Relaxed structures: P3121 AlPO4(0001) on R-3 ZnPtF6(01-12)

4 cells of AlPO4(0001) on 3 of ZnPtF6(01-12), with [2-1-10] along [2-1-10]; the film is strained by −0.1% and −4.7% in the plane and +1.1% along its normal. The learned potential PET-MAD placed the film on the substrate, for up to three pairs of terminations. DFT then relaxed up to 6 Å on each side of the interface, with the rest of the substrate held and the rest of the film rigid, and the same atoms of each slab alone.

The strained slab of P3121 AlPO4(0001) alone (24 Al, 96 O and 24 P atoms), relaxed in r2SCAN+rVV10:
144
Lattice="4.8846 0 0 0 16.1557 0 0 0 34.56" pbc="T T F"
O 4.325 3.653 6.593
O 4.335 11.73 6.591
O 3.528 6.603 6.845
O 3.531 14.678 6.844
Al 3.215 4.902 7.401
Al 3.222 12.977 7.399
O 1.851 3.777 7.505
O 1.86 11.851 7.507
P 0.378 3.523 7.798
P 0.385 11.598 7.798
P 3.355 7.282 8.229
P 3.356 15.358 8.229
O 2.902 0.65 8.288
O 2.904 8.73 8.286
O 0.195 2.251 8.616
O 4.683 4.77 8.586
O 0.199 10.328 8.618
O 4.691 12.848 8.584
O 2.359 6.146 8.792
O 2.363 14.221 8.793
O 4.661 7.258 9.047
O 4.662 15.335 9.047
Al 3.831 1.54 9.708
Al 3.833 9.618 9.707
Al 0.806 5.945 9.773
Al 0.809 14.022 9.772
O 3.137 0.412 10.82
O 0.764 4.51 10.825
O 3.137 8.491 10.817
O 0.764 12.588 10.825
O 3.832 10.918 10.95
O 3.83 2.839 10.951
O 1.282 6.877 11.163
O 1.281 14.956 11.163
P 4.599 3.913 11.754
P 2.125 7.94 11.802
P 4.6 11.992 11.754
P 2.124 16.017 11.802
O 1.131 0.911 12.269
O 3.573 4.95 12.269
O 1.131 8.989 12.269
O 3.573 13.028 12.269
O 0.466 3.411 13.001
O 2.909 7.45 13.001
O 0.466 11.489 13.001
O 2.909 15.528 13.001
Al 1.123 1.957 13.664
Al 3.566 5.996 13.664
Al 1.123 10.035 13.664
Al 3.566 14.074 13.664
O 2.709 2.149 14.337
O 0.267 6.188 14.337
O 2.709 10.226 14.337
O 0.267 14.265 14.337
O 0.113 1.377 14.962
O 2.555 5.416 14.962
O 0.113 9.455 14.962
O 2.555 13.494 14.962
P 3.573 1.591 15.467
P 1.131 5.63 15.467
P 3.573 9.669 15.467
P 1.131 13.708 15.467
O 3.048 0.247 15.959
O 0.606 4.286 15.959
O 3.048 8.325 15.959
O 0.606 12.364 15.959
O 3.51 2.559 16.647
O 1.067 6.598 16.647
O 3.51 10.636 16.647
O 1.067 14.675 16.647
Al 4.506 3.803 17.314
Al 2.064 7.842 17.314
Al 4.506 11.881 17.314
Al 2.064 15.92 17.314
O 1.073 1.028 17.958
O 3.516 5.067 17.958
O 1.073 9.106 17.958
O 3.516 13.145 17.958
O 0.555 3.309 18.701
O 2.998 7.348 18.701
O 0.555 11.386 18.701
O 2.998 15.425 18.701
P 1.12 1.967 19.161
P 3.562 6.006 19.161
P 1.12 10.045 19.161
P 3.562 14.084 19.161
O 2.55 2.152 19.655
O 0.108 6.191 19.655
O 2.55 10.23 19.655
O 0.108 14.269 19.655
O 0.274 1.393 20.294
O 2.716 5.431 20.294
O 0.274 9.47 20.294
O 2.716 13.509 20.294
Al 3.568 1.605 20.962
Al 1.126 5.644 20.962
Al 3.568 9.683 20.962
Al 1.126 13.722 20.962
O 2.945 0.142 21.643
O 0.503 4.181 21.643
O 2.945 8.22 21.643
O 0.503 12.258 21.643
O 3.571 2.681 22.333
O 1.129 6.72 22.333
O 3.571 10.759 22.333
O 1.129 14.797 22.333
P 4.509 3.761 22.799
P 4.509 11.839 22.799
P 2.061 7.836 22.857
P 2.061 15.914 22.857
O 3.646 4.926 23.244
O 3.646 13.004 23.244
O 1.234 0.876 23.498
O 1.234 8.954 23.498
O 0.503 3.319 23.95
O 2.986 7.341 23.988
O 0.503 11.397 23.95
O 2.986 15.419 23.988
Al 3.652 5.899 24.652
Al 3.652 13.976 24.652
Al 1.124 2.047 24.952
Al 1.124 10.124 24.952
O 0.414 6.065 25.378
O 0.414 14.143 25.378
O 2.818 1.995 25.488
O 2.818 10.073 25.488
O 2.668 5.105 25.85
O 2.668 13.183 25.85
O 0.093 0.799 26.056
O 0.093 8.877 26.056
O 0.745 3.567 26.399
P 1.235 4.966 26.375
O 0.745 11.645 26.399
P 1.235 13.044 26.375
Al 1.026 7.414 26.599
Al 1.026 15.492 26.599
P 3.446 1.211 26.652
O 2.703 7.902 26.658
P 3.446 9.289 26.652
O 2.703 15.979 26.658
O 1.055 5.903 27.597
O 1.055 13.981 27.597
O 3.606 1.809 27.969
O 3.606 9.887 27.969
